Relaxed structures from a DFT study of SiHCl adsorbed on Ni(111)

They can include metastable forms and reference structures, such as a clean host or a free molecule. Learned potentials proposed many of the starting structures, and made any amorphous part.

A slab (ClHNi64Si, net moment 38.6 μB), relaxed in rev-vdW-DF2 with the first 32 atoms held:
67
Lattice="9.8909 0 0 -4.9455 8.5658 0 0 0 22.5" pbc="T T F"
Ni 0 0 6
Ni 2.473 0 6
Ni 4.946 0 6
Ni 7.418 0 6
Ni -1.236 2.141 6
Ni 1.236 2.141 6
Ni 3.709 2.141 6
Ni 6.182 2.141 6
Ni -2.473 4.283 6
Ni 0 4.283 6
Ni 2.473 4.283 6
Ni 4.946 4.283 6
Ni -3.709 6.424 6
Ni -1.236 6.424 6
Ni 1.236 6.424 6
Ni 3.709 6.424 6
Ni 0 1.428 8.019
Ni 2.473 1.428 8.019
Ni 4.946 1.428 8.019
Ni 7.418 1.428 8.019
Ni -1.236 3.569 8.019
Ni 1.236 3.569 8.019
Ni 3.709 3.569 8.019
Ni 6.182 3.569 8.019
Ni -2.473 5.71 8.019
Ni 0 5.71 8.019
Ni 2.473 5.71 8.019
Ni 4.946 5.71 8.019
Ni -3.709 7.852 8.019
Ni -1.236 7.852 8.019
Ni 1.236 7.852 8.019
Ni 3.709 7.852 8.019
Ni 1.242 0.709 10.032
Ni 3.714 0.706 10.032
Ni 6.186 0.709 10.032
Ni -0.003 2.847 10.05
Ni 2.475 2.853 10.028
Ni 4.955 2.853 10.03
Ni -1.232 4.989 10.017
Ni 1.248 4.995 10.017
Ni 3.715 4.994 10.03
Ni 6.18 4.996 10.017
Ni -2.464 7.125 10.04
Ni 0.001 7.124 10.04
Ni 2.477 7.136 10.032
Ni 4.95 7.137 10.031
Ni 8.66 0.726 10.056
Ni 7.433 2.848 10.05
Ni 1.269 2.124 12.023
Ni 3.716 2.13 12.028
Ni 6.163 2.125 12.023
Ni 0.058 4.293 12.032
Ni 2.487 4.277 12.026
Ni 4.942 4.279 12.027
Ni 7.372 4.294 12.031
Ni 1.256 6.421 12.033
Ni 3.714 6.421 12.03
Ni 6.173 6.421 12.032
Ni -2.459 8.547 12.032
Ni -0.001 8.547 12.031
Ni -4.931 8.552 12.025
Ni 2.47 8.553 12.024
Ni -1.23 6.402 12.07
Ni 8.661 2.126 12.16
Si -1.232 4.352 13.792
Cl -1.214 2.291 14.582
H -1.235 5.081 15.099

A slab (ClHNi64Si, net moment 37.8 μB), relaxed in rev-vdW-DF2 with the first 32 atoms held:
67
Lattice="9.8909 0 0 -4.9455 8.5658 0 0 0 22.5" pbc="T T F"
Ni 0 0 6
Ni 2.473 0 6
Ni 4.946 0 6
Ni 7.418 0 6
Ni -1.236 2.141 6
Ni 1.236 2.141 6
Ni 3.709 2.141 6
Ni 6.182 2.141 6
Ni -2.473 4.283 6
Ni 0 4.283 6
Ni 2.473 4.283 6
Ni 4.946 4.283 6
Ni -3.709 6.424 6
Ni -1.236 6.424 6
Ni 1.236 6.424 6
Ni 3.709 6.424 6
Ni 0 1.428 8.019
Ni 2.473 1.428 8.019
Ni 4.946 1.428 8.019
Ni 7.418 1.428 8.019
Ni -1.236 3.569 8.019
Ni 1.236 3.569 8.019
Ni 3.709 3.569 8.019
Ni 6.182 3.569 8.019
Ni -2.473 5.71 8.019
Ni 0 5.71 8.019
Ni 2.473 5.71 8.019
Ni 4.946 5.71 8.019
Ni -3.709 7.852 8.019
Ni -1.236 7.852 8.019
Ni 1.236 7.852 8.019
Ni 3.709 7.852 8.019
Ni 1.238 0.715 10.03
Ni 3.713 0.712 10.031
Ni 6.185 0.722 10.037
Ni 8.655 0.718 10.034
Ni -0.003 2.856 10.026
Ni 2.474 2.86 10.031
Ni 4.953 2.859 10.033
Ni 7.426 2.863 10.041
Ni -1.239 4.995 10.029
Ni 1.238 5.002 10.03
Ni 3.719 4.995 10.037
Ni 6.192 5 10.041
Ni -2.474 7.136 10.026
Ni 0.006 7.136 10.03
Ni 2.469 7.136 10.04
Ni 4.949 7.136 10.034
Ni 0 0 12.032
Ni 2.471 0.016 12.03
Ni 4.955 0.016 12.029
Ni -1.215 2.121 12.035
Ni 1.249 2.131 12.031
Ni 3.703 2.138 12.026
Ni 0.065 4.244 12.041
Ni 2.491 4.284 12.029
Ni 3.71 6.428 12.03
Ni -3.716 6.453 12.035
Ni -1.237 6.501 12.041
Ni 2.476 8.565 12.03
Ni 6.182 2.126 12.058
Ni 4.932 4.291 12.058
Ni 7.402 4.274 12.129
Ni 1.241 6.427 12.055
H 6.17 3.563 12.999
Si -1.115 5.067 13.66
Cl -1.108 5.073 15.708

A slab (ClHNi64Si, net moment 38.2 μB), relaxed in rev-vdW-DF2 with the first 32 atoms held:
67
Lattice="9.8909 0 0 -4.9455 8.5658 0 0 0 22.5" pbc="T T F"
Ni 0 0 6
Ni 2.473 0 6
Ni 4.946 0 6
Ni 7.418 0 6
Ni -1.236 2.141 6
Ni 1.236 2.141 6
Ni 3.709 2.141 6
Ni 6.182 2.141 6
Ni -2.473 4.283 6
Ni 0 4.283 6
Ni 2.473 4.283 6
Ni 4.946 4.283 6
Ni -3.709 6.424 6
Ni -1.236 6.424 6
Ni 1.236 6.424 6
Ni 3.709 6.424 6
Ni 0 1.428 8.019
Ni 2.473 1.428 8.019
Ni 4.946 1.428 8.019
Ni 7.418 1.428 8.019
Ni -1.236 3.569 8.019
Ni 1.236 3.569 8.019
Ni 3.709 3.569 8.019
Ni 6.182 3.569 8.019
Ni -2.473 5.71 8.019
Ni 0 5.71 8.019
Ni 2.473 5.71 8.019
Ni 4.946 5.71 8.019
Ni -3.709 7.852 8.019
Ni -1.236 7.852 8.019
Ni 1.236 7.852 8.019
Ni 3.709 7.852 8.019
Ni 1.245 0.713 10.028
Ni 6.186 0.708 10.021
Ni 8.658 0.712 10.028
Ni 0.006 2.849 10.036
Ni 7.426 2.858 10.032
Ni -1.239 4.987 10.04
Ni 1.236 4.988 10.029
Ni 3.7 4.997 10.005
Ni 6.195 4.992 10.018
Ni -2.466 7.138 10.033
Ni 0 7.136 10.028
Ni 2.473 7.138 10.03
Ni 4.95 7.13 10.029
Ni 3.72 0.73 10.057
Ni 2.498 2.846 10.058
Ni 4.956 2.845 10.051
Ni 1.24 2.137 12.022
Ni -0.006 4.276 12.03
Ni 2.463 4.301 12.018
Ni 4.93 4.34 11.995
Ni -3.701 6.436 12.032
Ni -1.235 6.411 12.03
Ni 1.233 6.414 12.025
Ni 3.707 6.428 12.018
Ni 0.007 8.533 12.017
Ni 2.487 8.53 12.046
Ni -4.923 8.552 12.021
Ni -2.467 8.556 12.025
Ni -1.194 2.129 12.055
Ni 6.232 2.115 12.082
Ni 7.402 4.286 12.099
Ni 3.722 2.142 12.181
H 7.447 1.363 12.971
Si 5.745 3.446 13.809
Cl 3.877 2.204 14.462

A slab (ClHNi64Si, net moment 38.2 μB), relaxed in rev-vdW-DF2 with the first 32 atoms held:
67
Lattice="9.8909 0 0 -4.9455 8.5658 0 0 0 22.5" pbc="T T F"
Ni 0 0 6
Ni 2.473 0 6
Ni 4.946 0 6
Ni 7.418 0 6
Ni -1.236 2.141 6
Ni 1.236 2.141 6
Ni 3.709 2.141 6
Ni 6.182 2.141 6
Ni -2.473 4.283 6
Ni 0 4.283 6
Ni 2.473 4.283 6
Ni 4.946 4.283 6
Ni -3.709 6.424 6
Ni -1.236 6.424 6
Ni 1.236 6.424 6
Ni 3.709 6.424 6
Ni 0 1.428 8.019
Ni 2.473 1.428 8.019
Ni 4.946 1.428 8.019
Ni 7.418 1.428 8.019
Ni -1.236 3.569 8.019
Ni 1.236 3.569 8.019
Ni 3.709 3.569 8.019
Ni 6.182 3.569 8.019
Ni -2.473 5.71 8.019
Ni 0 5.71 8.019
Ni 2.473 5.71 8.019
Ni 4.946 5.71 8.019
Ni -3.709 7.852 8.019
Ni -1.236 7.852 8.019
Ni 1.236 7.852 8.019
Ni 3.709 7.852 8.019
Ni 1.245 0.716 10.034
Ni 3.716 0.707 10.021
Ni 6.185 0.716 10.038
Ni 8.661 0.71 10.032
Ni 0.01 2.855 10.039
Ni 2.479 2.86 10.037
Ni 4.949 2.853 10.024
Ni 7.418 2.851 10.038
Ni -1.226 4.99 10.033
Ni 1.246 4.991 10.033
Ni 3.708 4.989 10.037
Ni 6.191 4.995 10.021
Ni -2.466 7.134 10.029
Ni 0.01 7.133 10.033
Ni 2.478 7.13 10.039
Ni 4.948 7.129 10.034
Ni 7.424 -0.001 12.028
Ni -1.233 2.137 12.028
Ni 1.23 2.114 12.039
Ni 3.711 2.079 12.047
Ni -2.455 4.282 12.024
Ni 5.001 4.312 12.047
Ni -3.694 6.427 12.028
Ni -1.243 6.428 12.025
Ni 3.73 6.444 12.039
Ni -4.94 8.562 12.03
Ni -2.467 8.552 12.028
Ni 0.01 8.551 12.024
Ni 6.191 2.136 12.057
Ni -0.004 4.279 12.059
Ni 2.462 4.289 12.145
Ni 1.238 6.43 12.059
H 1.226 5.003 13.013
Si 3.833 3.498 13.681
Cl 3.846 3.492 15.729
